Relaxed structures: Fm-3m LiCl(100) on I4/mmm SrO2(001)

5 cells of LiCl(100) on 5 of SrO2(001), with [03-1] along [120]; the film is strained by −1.7% and −1.7% in the plane and +1.4% along its normal. The learned potential PET-MAD placed the film on the substrate, for up to three pairs of terminations. DFT then relaxed up to 6 Å on each side of the interface, with the rest of the substrate held and the rest of the film rigid, and the same atoms of each slab alone.

The interface (40 Cl, 40 Li, 60 O and 30 Sr atoms), relaxed in r2SCAN+rVV10:
170
Lattice="3.5317 7.0633 0 -7.0633 3.5317 0 0 0 53.76" pbc="T T F"
O -3.536 3.525 7.365
O -0.004 3.525 7.365
O -3.536 7.056 7.365
O -0.004 7.056 7.365
O 3.528 7.056 7.365
Sr -1.77 1.759 8.163
Sr -5.301 5.291 8.163
Sr -1.77 5.291 8.163
Sr 1.762 5.291 8.163
Sr -1.77 8.822 8.163
O -3.535 3.525 8.873
O -0.003 3.525 8.873
O -3.535 7.057 8.873
O -0.003 7.057 8.873
O 3.528 7.057 8.873
O -1.775 1.771 10.716
O -5.307 5.303 10.716
O -1.775 5.303 10.716
O 1.756 5.303 10.716
O -1.775 8.835 10.716
Sr -3.536 3.532 11.467
Sr -0.005 3.532 11.467
Sr -3.536 7.064 11.467
Sr -0.005 7.064 11.467
Sr 3.527 7.064 11.467
O -1.766 1.766 12.208
O -5.298 5.298 12.208
O -1.766 5.298 12.208
O 1.766 5.298 12.208
O -1.766 8.829 12.208
O 0 0 14.03
O -3.532 3.532 14.03
O 0 3.532 14.03
O -3.532 7.063 14.03
O 0 7.063 14.03
Sr -1.766 1.766 14.779
Sr -5.298 5.298 14.779
Sr -1.766 5.298 14.779
Sr 1.766 5.298 14.779
Sr -1.766 8.829 14.779
O 0 0 15.528
O -3.532 3.532 15.528
O 0 3.532 15.528
O -3.532 7.063 15.528
O 0 7.063 15.528
O -1.766 1.766 17.35
O -5.298 5.298 17.35
O -1.766 5.298 17.35
O 1.766 5.298 17.35
O -1.766 8.829 17.35
Sr 0 0 18.099
Sr -3.532 3.532 18.099
Sr 0 3.532 18.099
Sr -3.532 7.063 18.099
Sr 0 7.063 18.099
O -1.766 1.766 18.848
O -5.298 5.298 18.848
O -1.766 5.298 18.848
O 1.766 5.298 18.848
O -1.766 8.829 18.848
O 0 0 20.67
O -3.532 3.532 20.67
O 0 3.532 20.67
O -3.532 7.063 20.67
O 0 7.063 20.67
Sr -1.763 1.758 21.426
Sr -5.305 5.294 21.427
Sr -1.766 5.297 21.376
Sr 1.773 5.3 21.425
Sr -1.769 8.837 21.426
O -3.501 3.552 22.157
O -0.02 3.562 22.157
O -3.51 7.033 22.157
O -0.03 7.042 22.157
O 3.531 7.062 22.158
O -1.764 1.73 23.953
O -5.336 5.293 23.953
O 1.8 5.298 23.955
O -1.769 8.866 23.954
O -1.773 5.297 24.124
Sr -3.54 3.517 24.688
Sr 0.012 3.526 24.687
Sr -3.547 7.071 24.685
Sr 0.005 7.076 24.684
Sr -0.002 0 24.769
O -1.774 1.792 25.453
O -5.272 5.304 25.453
O 1.737 5.291 25.454
O -1.761 8.801 25.454
O -1.763 5.299 25.623
Li -1.798 5.301 27.624
Cl 3.496 7.068 28.036
Cl -2.184 2.85 28.199
Cl 0.649 4.923 28.201
Cl -4.254 5.68 28.206
Cl -1.428 7.753 28.206
Li 0.341 2.457 28.402
Li -4.648 3.156 28.399
Li 1.04 7.448 28.403
Li -3.95 8.145 28.399
Cl 0.322 2.455 30.815
Li -2.157 2.889 30.755
Cl -4.652 3.174 30.815
Li 0.608 4.951 30.755
Li -4.217 5.653 30.754
Cl 1.042 7.43 30.815
Li -1.455 7.715 30.755
Cl -3.934 8.149 30.816
Cl -1.804 5.301 30.867
Li 3.493 7.067 30.874
Li 0.312 2.477 33.398
Cl -2.16 2.83 33.398
Li -4.632 3.183 33.398
Cl 0.665 4.949 33.398
Li -1.807 5.302 33.398
Cl -4.279 5.655 33.398
Cl 3.491 7.068 33.398
Li 1.019 7.421 33.398
Cl -1.454 7.774 33.398
Li -3.926 8.127 33.398
Cl 0.312 2.477 35.975
Li -2.16 2.83 35.975
Cl -4.632 3.183 35.975
Li 0.665 4.949 35.975
Cl -1.807 5.302 35.975
Li -4.279 5.655 35.975
Li 3.491 7.068 35.975
Cl 1.019 7.421 35.975
Li -1.454 7.774 35.975
Cl -3.926 8.127 35.975
Li 0.312 2.477 38.552
Cl -2.16 2.83 38.552
Li -4.632 3.183 38.552
Cl 0.665 4.949 38.552
Li -1.807 5.302 38.552
Cl -4.279 5.655 38.552
Cl 3.491 7.068 38.552
Li 1.019 7.421 38.552
Cl -1.454 7.774 38.552
Li -3.926 8.127 38.552
Cl 0.312 2.477 41.129
Li -2.16 2.83 41.129
Cl -4.632 3.183 41.129
Li 0.665 4.949 41.129
Cl -1.807 5.302 41.129
Li -4.279 5.655 41.129
Li 3.491 7.068 41.129
Cl 1.019 7.421 41.129
Li -1.454 7.774 41.129
Cl -3.926 8.127 41.129
Li 0.32 2.481 43.743
Cl -2.16 2.828 43.677
Li -4.624 3.187 43.743
Cl 0.665 4.947 43.677
Li -1.799 5.306 43.743
Cl -4.279 5.653 43.677
Cl 3.491 7.066 43.677
Li 1.026 7.425 43.743
Cl -1.454 7.772 43.677
Li -3.918 8.131 43.743
Li -2.157 2.832 46.124
Li 0.668 4.951 46.124
Li -4.276 5.657 46.124
Li 3.494 7.07 46.124
Li -1.451 7.776 46.124
Cl 0.314 2.475 46.306
Cl -4.63 3.181 46.306
Cl -1.805 5.3 46.306
Cl 1.021 7.419 46.306
Cl -3.924 8.126 46.306

The strained slab of Fm-3m LiCl(100) alone (40 Cl and 40 Li atoms), relaxed in r2SCAN+rVV10:
80
Lattice="3.5317 7.0633 0 -7.0633 3.5317 0 0 0 32" pbc="T T F"
Cl -2.16 2.831 6.957
Cl 0.66 4.949 6.955
Cl -4.283 5.65 6.959
Cl 3.483 7.066 6.956
Cl -1.459 7.771 6.953
Li 0.307 2.483 7.149
Li -4.64 3.185 7.147
Li -1.816 5.302 7.145
Li 1.015 7.426 7.147
Li -3.936 8.132 7.153
Li -2.166 2.836 9.515
Li 0.663 4.952 9.505
Li -4.285 5.659 9.509
Li 3.488 7.07 9.503
Li -1.454 7.765 9.496
Cl 0.306 2.479 9.589
Cl -4.639 3.183 9.587
Cl -1.813 5.309 9.588
Cl 1.013 7.422 9.587
Cl -3.934 8.129 9.587
Li 0.305 2.479 12.139
Cl -2.167 2.832 12.139
Li -4.639 3.185 12.139
Cl 0.658 4.951 12.139
Li -1.814 5.304 12.139
Cl -4.286 5.657 12.139
Cl 3.484 7.07 12.139
Li 1.012 7.423 12.139
Cl -1.461 7.776 12.139
Li -3.933 8.129 12.139
Cl 0.305 2.479 14.716
Li -2.167 2.832 14.716
Cl -4.639 3.185 14.716
Li 0.658 4.951 14.716
Cl -1.814 5.304 14.716
Li -4.286 5.657 14.716
Li 3.484 7.07 14.716
Cl 1.012 7.423 14.716
Li -1.461 7.776 14.716
Cl -3.933 8.129 14.716
Li 0.305 2.479 17.293
Cl -2.167 2.832 17.293
Li -4.639 3.185 17.293
Cl 0.658 4.951 17.293
Li -1.814 5.304 17.293
Cl -4.286 5.657 17.293
Cl 3.484 7.07 17.293
Li 1.012 7.423 17.293
Cl -1.461 7.776 17.293
Li -3.933 8.129 17.293
Cl 0.305 2.479 19.87
Li -2.167 2.832 19.87
Cl -4.639 3.185 19.87
Li 0.658 4.951 19.87
Cl -1.814 5.304 19.87
Li -4.286 5.657 19.87
Li 3.484 7.07 19.87
Cl 1.012 7.423 19.87
Li -1.461 7.776 19.87
Cl -3.933 8.129 19.87
Cl -2.167 2.83 22.418
Cl 0.658 4.949 22.418
Cl -4.286 5.655 22.418
Cl 3.484 7.068 22.418
Cl -1.461 7.774 22.418
Li 0.313 2.482 22.484
Li -4.631 3.189 22.484
Li -1.806 5.308 22.484
Li 1.019 7.427 22.484
Li -3.925 8.133 22.484
Li -2.164 2.833 24.866
Li 0.661 4.952 24.866
Li -4.283 5.659 24.866
Li 3.487 7.072 24.866
Li -1.458 7.778 24.866
Cl 0.307 2.477 25.047
Cl -4.637 3.183 25.047
Cl -1.812 5.302 25.047
Cl 1.014 7.421 25.047
Cl -3.931 8.127 25.047
